Relaxed structures from a DFT study of imidazole adsorbed on hydroxylated monoclinic ZrO2(-111), with 4.5 bridging OH per nm²

They can include metastable forms and reference structures, such as a clean host or a free molecule. Learned potentials proposed many of the starting structures, and made any amorphous part.

A slab (C3H16N2O78Zr36), relaxed in r2SCAN+rVV10 with the first 45 atoms held:
135
Lattice="11.9703 0 0 -4.9808 11.1149 0 0 0 31" pbc="T T F"
H 0.136 2.003 5.001
H 6.455 5.707 5.001
H 0.808 9.414 5
H 7.439 2.711 5.131
H 1.79 6.416 5.131
H -3.862 10.115 5.135
O -0.314 2.757 5.399
O 6.005 6.461 5.4
O 0.357 10.167 5.4
O 7.946 3.331 5.665
O 2.297 7.037 5.664
O -3.355 10.739 5.665
O 10.665 0.424 6.316
O 5.014 4.129 6.315
O -0.636 7.834 6.316
O 4.149 0.677 6.63
O 8.146 0.699 6.563
Zr 9.684 2.355 6.648
O -1.501 4.382 6.631
O 2.496 4.404 6.561
Zr 4.033 6.059 6.648
O -3.155 8.109 6.562
O 4.819 8.087 6.63
Zr -1.617 9.764 6.647
Zr 3.741 2.632 7.046
Zr -1.91 6.337 7.046
Zr 4.411 10.042 7.046
Zr 6.226 0.108 7.101
Zr 0.575 3.813 7.1
Zr 6.894 7.518 7.101
O 1.75 2.014 7.175
O 8.07 5.719 7.178
O 2.42 9.424 7.178
Zr 0.501 0.4 7.405
Zr 6.821 4.106 7.405
Zr 1.17 7.811 7.405
O 5.89 2.14 7.743
O 0.24 5.845 7.743
O 6.559 9.55 7.743
O -0.659 2.231 8.026
O 5.661 5.936 8.027
O 0.011 9.641 8.027
O 8.57 3.07 8.241
O 2.919 6.775 8.241
O -2.731 10.48 8.24
O 3.793 3.019 8.992
O -1.851 6.712 8.99
O 4.468 10.425 8.987
O 6.681 0.197 9.319
O 1.044 3.904 9.328
O 7.356 7.603 9.314
O 0.243 0.315 9.546
O 6.562 4.023 9.546
O 0.913 7.721 9.545
Zr -0.081 5.73 9.843
Zr 6.233 9.44 9.845
Zr 5.544 2.042 9.867
O 4.24 0.461 10.012
O -1.401 4.171 10.012
O 4.914 7.877 10.008
Zr -0.278 2.345 10.169
Zr 6.039 6.043 10.163
Zr 0.387 9.752 10.16
Zr 8.62 3.554 10.259
Zr 2.97 7.265 10.257
Zr -2.684 10.961 10.261
O 9.747 1.726 10.416
O 4.092 5.441 10.425
O -1.561 9.132 10.413
Zr 8.424 0.163 10.575
Zr 2.8 3.856 10.616
Zr -2.875 7.566 10.585
O 1.776 1.871 10.894
O 8.101 5.577 10.883
O 2.443 9.29 10.879
O 7.308 1.996 11.104
O 1.656 5.705 11.135
O -4.003 9.396 11.112
O -1.093 6.595 11.442
O 5.211 10.289 11.443
O 4.532 2.88 11.461
O -0.234 2.836 12.195
O 6.111 6.566 12.178
O 0.445 10.234 12.183
O 8.995 3.658 12.393
O 3.315 7.4 12.4
O -2.316 11.042 12.391
O 8.097 0.048 12.68
O 2.434 3.752 12.728
O -3.2 7.452 12.691
Zr 1.519 1.775 13.022
Zr 7.84 5.473 13.018
Zr 2.192 9.217 13.02
O 6.581 3.882 13.227
O 0.268 0.172 13.273
Zr 7.745 2.078 13.316
Zr 2.119 5.803 13.319
Zr -3.527 9.485 13.334
Zr -1.054 6.947 13.38
O 0.948 7.597 13.37
Zr 5.269 10.678 13.379
Zr 4.588 3.274 13.479
O 4.18 5.273 13.722
Zr 4.983 7.275 13.749
O 5.83 1.449 13.784
O 9.833 1.516 13.799
Zr -1.361 3.53 13.783
O -1.458 8.902 13.83
Zr -0.682 10.968 13.761
O 0.191 5.192 13.875
O 6.517 8.899 13.875
O 3.299 1.73 14.1
O -2.334 5.459 14.121
O 3.996 9.179 14.112
O 0.382 2.563 14.772
O 6.696 6.273 14.766
O 1.004 9.982 14.785
O 8.608 3.127 15.028
O -2.654 10.534 15.043
O 3.072 6.838 15.084
H 0.898 3.234 15.232
H 7.216 6.937 15.233
H 0.641 9.179 15.178
H 1.873 0.183 15.415
H 8.131 3.869 15.419
H 2.667 7.625 15.464
N 4.971 3.443 15.843
H 4.119 5.364 16.241
H 5.97 1.602 16.294
C 4.628 4.476 16.591
C 5.585 2.534 16.675
C 5.615 3.031 17.944
N 5 4.26 17.871
H 4.858 4.901 18.632
H 6.012 2.64 18.863

A slab (C3H16N2O78Zr36), relaxed in r2SCAN+rVV10 with the first 45 atoms held:
135
Lattice="11.9703 0 0 -4.9808 11.1149 0 0 0 31" pbc="T T F"
H 0.136 2.003 5.001
H 6.455 5.707 5.001
H 0.808 9.414 5
H 7.439 2.711 5.131
H 1.79 6.416 5.131
H -3.862 10.115 5.135
O -0.314 2.757 5.399
O 6.005 6.461 5.4
O 0.357 10.167 5.4
O 7.946 3.331 5.665
O 2.297 7.037 5.664
O -3.355 10.739 5.665
O 10.665 0.424 6.316
O 5.014 4.129 6.315
O -0.636 7.834 6.316
O 4.149 0.677 6.63
O 8.146 0.699 6.563
Zr 9.684 2.355 6.648
O -1.501 4.382 6.631
O 2.496 4.404 6.561
Zr 4.033 6.059 6.648
O -3.155 8.109 6.562
O 4.819 8.087 6.63
Zr -1.617 9.764 6.647
Zr 3.741 2.632 7.046
Zr -1.91 6.337 7.046
Zr 4.411 10.042 7.046
Zr 6.226 0.108 7.101
Zr 0.575 3.813 7.1
Zr 6.894 7.518 7.101
O 1.75 2.014 7.175
O 8.07 5.719 7.178
O 2.42 9.424 7.178
Zr 0.501 0.4 7.405
Zr 6.821 4.106 7.405
Zr 1.17 7.811 7.405
O 5.89 2.14 7.743
O 0.24 5.845 7.743
O 6.559 9.55 7.743
O -0.659 2.231 8.026
O 5.661 5.936 8.027
O 0.011 9.641 8.027
O 8.57 3.07 8.241
O 2.919 6.775 8.241
O -2.731 10.48 8.24
O 3.799 3.01 8.989
O -1.851 6.724 8.985
O 4.464 10.429 8.994
O 6.694 0.197 9.328
O 1.037 3.899 9.312
O 7.349 7.61 9.32
O 0.242 0.319 9.545
O 6.561 4.016 9.546
O 0.913 7.726 9.547
Zr 5.569 2.026 9.844
Zr -0.088 5.735 9.842
Zr 6.213 9.453 9.869
O 4.248 0.465 10.005
O -1.406 4.172 10
O 4.909 7.871 10.01
Zr -0.281 2.339 10.162
Zr 6.036 6.047 10.161
Zr 0.392 9.755 10.169
Zr 8.621 3.559 10.255
Zr 2.967 7.258 10.261
Zr -2.68 10.967 10.257
O 9.746 1.734 10.425
O 4.09 5.426 10.416
O -1.555 9.138 10.421
Zr 8.452 0.148 10.617
Zr 2.775 3.861 10.583
Zr -2.878 7.574 10.574
O 1.778 1.875 10.883
O 8.094 5.587 10.871
O 2.447 9.283 10.895
O 7.31 1.993 11.124
O 1.647 5.692 11.11
O -3.994 9.409 11.106
O 4.542 2.875 11.442
O -1.113 6.583 11.439
O 5.206 10.285 11.473
O -0.209 2.871 12.178
O 6.093 6.539 12.188
O 0.44 10.255 12.196
O 8.985 3.693 12.39
O 3.334 7.342 12.39
O -2.301 11.077 12.392
O 8.09 0.047 12.734
O 2.448 3.752 12.693
O -3.204 7.463 12.679
Zr 1.524 1.777 13.019
Zr 7.843 5.496 13.009
Zr 2.197 9.185 13.023
O 0.26 0.185 13.22
Zr 7.758 2.099 13.309
O 6.585 3.892 13.26
Zr 2.116 5.787 13.325
O 0.934 7.589 13.262
Zr -3.549 9.498 13.309
Zr 4.597 3.257 13.379
Zr -1.054 6.977 13.373
Zr 5.265 10.691 13.493
O 9.827 1.578 13.737
Zr -1.342 3.572 13.744
O 4.19 5.215 13.805
Zr 4.966 7.237 13.774
O -1.468 8.932 13.804
Zr -0.687 10.948 13.782
O 5.841 1.499 13.881
O 0.19 5.202 13.869
O 6.528 8.877 13.863
O 3.318 1.76 14.121
O -2.33 5.482 14.116
O 3.986 9.127 14.094
O 0.374 2.573 14.765
O 6.717 6.268 14.77
O 1.058 9.977 14.77
O 2.983 6.826 15.04
O -2.695 10.543 15.03
O 8.633 3.146 15.058
H 0.893 3.235 15.235
H 7.245 6.943 15.21
H 1.571 10.65 15.232
H 1.81 0.172 15.418
H 8.165 3.904 15.427
H 2.528 7.588 15.416
N 5.589 10.918 15.869
H 9.614 1.69 16.208
H 6.662 9.144 16.384
C 10.149 0.828 16.589
C 6.215 10.056 16.738
N 10.482 0.649 17.885
C 6.175 10.57 18.001
H 10.278 1.292 18.63
H 6.555 10.211 18.94

A slab (C3H16N2O78Zr36), relaxed in r2SCAN+rVV10 with the first 45 atoms held:
135
Lattice="11.9703 0 0 -4.9808 11.1149 0 0 0 31" pbc="T T F"
H 0.136 2.003 5.001
H 6.455 5.707 5.001
H 0.808 9.414 5
H 7.439 2.711 5.131
H 1.79 6.416 5.131
H -3.862 10.115 5.135
O -0.314 2.757 5.399
O 6.005 6.461 5.4
O 0.357 10.167 5.4
O 7.946 3.331 5.665
O 2.297 7.037 5.664
O -3.355 10.739 5.665
O 10.665 0.424 6.316
O 5.014 4.129 6.315
O -0.636 7.834 6.316
O 4.149 0.677 6.63
O 8.146 0.699 6.563
Zr 9.684 2.355 6.648
O -1.501 4.382 6.631
O 2.496 4.404 6.561
Zr 4.033 6.059 6.648
O -3.155 8.109 6.562
O 4.819 8.087 6.63
Zr -1.617 9.764 6.647
Zr 3.741 2.632 7.046
Zr -1.91 6.337 7.046
Zr 4.411 10.042 7.046
Zr 6.226 0.108 7.101
Zr 0.575 3.813 7.1
Zr 6.894 7.518 7.101
O 1.75 2.014 7.175
O 8.07 5.719 7.178
O 2.42 9.424 7.178
Zr 0.501 0.4 7.405
Zr 6.821 4.106 7.405
Zr 1.17 7.811 7.405
O 5.89 2.14 7.743
O 0.24 5.845 7.743
O 6.559 9.55 7.743
O -0.659 2.231 8.026
O 5.661 5.936 8.027
O 0.011 9.641 8.027
O 8.57 3.07 8.241
O 2.919 6.775 8.241
O -2.731 10.48 8.24
O 3.795 3.019 8.994
O -1.851 6.715 8.989
O 4.47 10.428 8.985
O 6.68 0.2 9.32
O 1.044 3.902 9.327
O 7.357 7.604 9.313
O 0.243 0.317 9.546
O 6.562 4.024 9.545
O 0.911 7.721 9.546
Zr -0.082 5.73 9.844
Zr 6.232 9.44 9.843
Zr 5.544 2.043 9.869
O 4.24 0.461 10.01
O -1.402 4.17 10.006
O 4.914 7.877 10
Zr -0.278 2.346 10.169
Zr 6.039 6.044 10.163
Zr 0.386 9.752 10.161
Zr 8.621 3.558 10.258
Zr 2.971 7.264 10.255
Zr -2.683 10.962 10.261
O 9.746 1.728 10.421
O 4.095 5.439 10.426
O -1.56 9.131 10.416
Zr 8.422 0.164 10.574
Zr 2.802 3.853 10.617
Zr -2.875 7.565 10.583
O 1.777 1.873 10.894
O 8.098 5.58 10.884
O 2.444 9.291 10.871
O 7.307 2 11.106
O 1.66 5.698 11.124
O -4.003 9.397 11.11
O -1.109 6.58 11.442
O 5.207 10.287 11.439
O 4.537 2.876 11.472
O -0.229 2.845 12.196
O 6.111 6.576 12.179
O 0.443 10.243 12.188
O 9 3.667 12.393
O 3.335 7.398 12.39
O -2.316 11.048 12.39
O 8.097 0.053 12.679
O 2.44 3.752 12.733
O -3.202 7.457 12.693
Zr 1.527 1.775 13.022
Zr 7.844 5.482 13.019
Zr 2.193 9.201 13.009
O 6.58 3.89 13.22
O 0.265 0.179 13.262
Zr 7.752 2.088 13.308
Zr 2.108 5.803 13.308
O 0.935 7.597 13.26
Zr -3.534 9.492 13.325
Zr -1.053 6.962 13.379
Zr 5.267 10.682 13.373
Zr 4.596 3.281 13.493
O 4.177 5.283 13.736
Zr 4.978 7.277 13.744
O 9.832 1.522 13.804
Zr -1.356 3.539 13.782
O -1.46 8.921 13.805
Zr -0.684 10.942 13.774
O 5.859 1.468 13.862
O 0.191 5.204 13.881
O 6.51 8.907 13.87
O 3.316 1.717 14.094
O -2.332 5.465 14.121
O 3.99 9.187 14.116
O 0.389 2.568 14.77
O 6.694 6.278 14.766
O 1.067 9.973 14.77
O 8.607 3.133 15.03
O -2.667 10.531 15.04
O 2.982 6.85 15.058
H 0.903 3.24 15.232
H 7.213 6.941 15.235
H 1.595 10.646 15.212
H 1.859 0.178 15.415
H 8.131 3.877 15.418
H 2.515 7.609 15.427
N 4.926 3.51 15.868
H 3.964 5.393 16.209
H 6.012 1.743 16.379
C 4.505 4.534 16.588
C 5.563 2.653 16.735
N 4.849 4.36 17.882
C 5.529 3.169 17.996
H 4.647 5.004 18.627
H 5.918 2.815 18.933

A slab (C3H16N2O78Zr36), relaxed in r2SCAN+rVV10 with the first 45 atoms held:
135
Lattice="11.9703 0 0 -4.9808 11.1149 0 0 0 31" pbc="T T F"
H 0.136 2.003 5.001
H 6.455 5.707 5.001
H 0.808 9.414 5
H 7.439 2.711 5.131
H 1.79 6.416 5.131
H -3.862 10.115 5.135
O -0.314 2.757 5.399
O 6.005 6.461 5.4
O 0.357 10.167 5.4
O 7.946 3.331 5.665
O 2.297 7.037 5.664
O -3.355 10.739 5.665
O 10.665 0.424 6.316
O 5.014 4.129 6.315
O -0.636 7.834 6.316
O 4.149 0.677 6.63
O 8.146 0.699 6.563
Zr 9.684 2.355 6.648
O -1.501 4.382 6.631
O 2.496 4.404 6.561
Zr 4.033 6.059 6.648
O -3.155 8.109 6.562
O 4.819 8.087 6.63
Zr -1.617 9.764 6.647
Zr 3.741 2.632 7.046
Zr -1.91 6.337 7.046
Zr 4.411 10.042 7.046
Zr 6.226 0.108 7.101
Zr 0.575 3.813 7.1
Zr 6.894 7.518 7.101
O 1.75 2.014 7.175
O 8.07 5.719 7.178
O 2.42 9.424 7.178
Zr 0.501 0.4 7.405
Zr 6.821 4.106 7.405
Zr 1.17 7.811 7.405
O 5.89 2.14 7.743
O 0.24 5.845 7.743
O 6.559 9.55 7.743
O -0.659 2.231 8.026
O 5.661 5.936 8.027
O 0.011 9.641 8.027
O 8.57 3.07 8.241
O 2.919 6.775 8.241
O -2.731 10.48 8.24
O 3.799 3.019 8.984
O -1.856 6.721 8.994
O 4.468 10.418 8.99
O 6.688 0.194 9.312
O 1.029 3.905 9.319
O 7.363 7.606 9.328
O 0.242 0.311 9.545
O 6.562 4.02 9.547
O 0.912 7.728 9.545
Zr 5.563 2.029 9.842
Zr 6.237 9.436 9.845
Zr -0.105 5.746 9.866
O 4.243 0.468 9.998
O -1.41 4.166 10.015
O 4.918 7.875 10.01
Zr -0.284 2.341 10.162
Zr 6.042 6.048 10.168
Zr 0.389 9.75 10.162
Zr 8.616 3.549 10.263
Zr 2.969 7.263 10.259
Zr -2.68 10.969 10.255
O 9.741 1.72 10.414
O 4.092 5.435 10.419
O -1.556 9.143 10.426
Zr 8.425 0.156 10.585
Zr 2.771 3.87 10.574
Zr -2.852 7.558 10.615
O 1.773 1.88 10.871
O 8.098 5.574 10.894
O 2.448 9.285 10.885
O 7.297 1.985 11.111
O 1.653 5.706 11.112
O -3.991 9.403 11.124
O 4.535 2.883 11.433
O 5.213 10.287 11.444
O -1.107 6.585 11.471
O -0.23 2.831 12.19
O 6.09 6.538 12.194
O 0.468 10.287 12.171
O 8.976 3.631 12.395
O 3.337 7.374 12.396
O -2.313 11.102 12.392
O 8.101 0.043 12.694
O 2.44 3.757 12.676
O -3.214 7.45 12.727
Zr 1.52 1.79 13.012
Zr 7.843 5.472 13.023
Zr 2.196 9.201 13.023
O 0.267 0.183 13.263
Zr 7.761 2.071 13.34
O 6.583 3.876 13.29
Zr 2.107 5.793 13.312
O 0.937 7.592 13.27
Zr -3.539 9.505 13.307
Zr 4.591 3.266 13.368
Zr 5.269 10.663 13.384
Zr -1.058 6.975 13.48
O -1.48 8.974 13.741
Zr -0.666 10.995 13.74
O 5.822 1.477 13.812
O 9.842 1.506 13.803
Zr -1.358 3.525 13.777
O 4.18 5.223 13.788
Zr 4.966 7.241 13.782
O 0.209 5.171 13.872
O 6.518 8.903 13.885
O 3.31 1.787 14.126
O -2.335 5.421 14.096
O 3.996 9.159 14.112
O 0.392 2.56 14.772
O 6.711 6.274 14.771
O 0.978 9.939 14.764
O 8.643 3.118 15.044
O 3.005 6.831 15.046
H 0.609 9.129 15.141
O -2.669 10.549 15.062
H 0.921 3.237 15.209
H 7.22 6.962 15.214
H 1.846 0.194 15.429
H 8.186 3.879 15.419
H 2.587 7.601 15.446
N -0.761 7.231 15.888
H -1.886 9.027 16.229
H 0.348 5.483 16.412
C -1.356 8.163 16.617
C -0.202 6.336 16.77
N -1.195 7.89 17.93
C -0.461 6.732 18.048
H -1.546 8.452 18.686
H -0.196 6.314 19.003

A slab (C3H16N2O78Zr36), relaxed in r2SCAN+rVV10 with the first 45 atoms held:
135
Lattice="11.9703 0 0 -4.9808 11.1149 0 0 0 31" pbc="T T F"
H 0.136 2.003 5.001
H 6.455 5.707 5.001
H 0.808 9.414 5
H 7.439 2.711 5.131
H 1.79 6.416 5.131
H -3.862 10.115 5.135
O -0.314 2.757 5.399
O 6.005 6.461 5.4
O 0.357 10.167 5.4
O 7.946 3.331 5.665
O 2.297 7.037 5.664
O -3.355 10.739 5.665
O 10.665 0.424 6.316
O 5.014 4.129 6.315
O -0.636 7.834 6.316
O 4.149 0.677 6.63
O 8.146 0.699 6.563
Zr 9.684 2.355 6.648
O -1.501 4.382 6.631
O 2.496 4.404 6.561
Zr 4.033 6.059 6.648
O -3.155 8.109 6.562
O 4.819 8.087 6.63
Zr -1.617 9.764 6.647
Zr 3.741 2.632 7.046
Zr -1.91 6.337 7.046
Zr 4.411 10.042 7.046
Zr 6.226 0.108 7.101
Zr 0.575 3.813 7.1
Zr 6.894 7.518 7.101
O 1.75 2.014 7.175
O 8.07 5.719 7.178
O 2.42 9.424 7.178
Zr 0.501 0.4 7.405
Zr 6.821 4.106 7.405
Zr 1.17 7.811 7.405
O 5.89 2.14 7.743
O 0.24 5.845 7.743
O 6.559 9.55 7.743
O -0.659 2.231 8.026
O 5.661 5.936 8.027
O 0.011 9.641 8.027
O 8.57 3.07 8.241
O 2.919 6.775 8.241
O -2.731 10.48 8.24
O 3.798 3.01 8.988
O -1.854 6.723 8.985
O 4.468 10.424 8.993
O 6.69 0.197 9.324
O 1.035 3.895 9.311
O 7.352 7.612 9.318
O 0.243 0.316 9.546
O 6.56 4.018 9.544
O 0.91 7.726 9.547
Zr 5.564 2.029 9.845
Zr -0.09 5.734 9.842
Zr 6.226 9.446 9.854
O 4.249 0.463 10.013
O -1.405 4.169 10.002
O 4.911 7.875 10.011
Zr -0.282 2.339 10.167
Zr 6.034 6.046 10.16
Zr 0.39 9.752 10.174
Zr 8.62 3.56 10.257
Zr 2.964 7.261 10.264
Zr -2.679 10.967 10.265
O 9.743 1.729 10.421
O 4.091 5.428 10.416
O -1.556 9.137 10.425
Zr 8.435 0.155 10.599
Zr 2.774 3.862 10.581
Zr -2.879 7.572 10.582
O 1.78 1.873 10.885
O 8.091 5.585 10.874
O 2.445 9.286 10.889
O 7.306 1.996 11.115
O 1.646 5.688 11.102
O -3.996 9.411 11.117
O 4.541 2.885 11.439
O -1.124 6.575 11.435
O 5.22 10.294 11.462
O -0.208 2.856 12.186
O 6.096 6.551 12.185
O 0.441 10.25 12.207
O 8.988 3.68 12.386
O 3.335 7.338 12.385
O -2.298 11.08 12.406
O 8.097 0.049 12.703
O 2.453 3.755 12.692
O -3.21 7.462 12.686
Zr 1.533 1.781 13.024
Zr 7.849 5.489 13.014
Zr 2.191 9.188 13.03
O 0.929 7.574 13.211
O 0.272 0.185 13.282
Zr 7.758 2.089 13.308
O 6.586 3.896 13.261
Zr 2.106 5.785 13.322
Zr -3.525 9.502 13.328
Zr 4.597 3.263 13.379
Zr -1.054 6.97 13.371
Zr 5.268 10.682 13.421
O 9.848 1.553 13.73
O 5.833 1.508 13.84
Zr -1.348 3.553 13.765
O 4.188 5.226 13.824
Zr 4.968 7.232 13.761
O -1.469 8.922 13.802
Zr -0.656 10.955 13.808
O 0.189 5.196 13.873
O 6.54 8.902 13.907
O 3.322 1.768 14.131
O -2.33 5.473 14.113
O 4.008 9.131 14.058
O 1.074 9.954 14.744
O 0.379 2.56 14.775
O 6.721 6.287 14.769
O 8.65 3.139 15.028
O 2.942 6.848 15.035
O -2.631 10.555 15.051
H 7.249 6.998 15.15
H 0.887 3.211 15.272
H 1.932 0.228 15.417
H 8.196 3.89 15.427
H 2.451 7.601 15.386
H 1.597 10.243 15.516
H 8.758 1.21 16.12
H 11.305 0.189 16.253
C 9.064 0.209 16.387
C 5.367 10.835 16.425
N 3.191 10.358 16.78
N 5.24 9.545 16.888
H 5.992 8.885 17
C 3.922 9.301 17.07
H 3.553 8.342 17.396
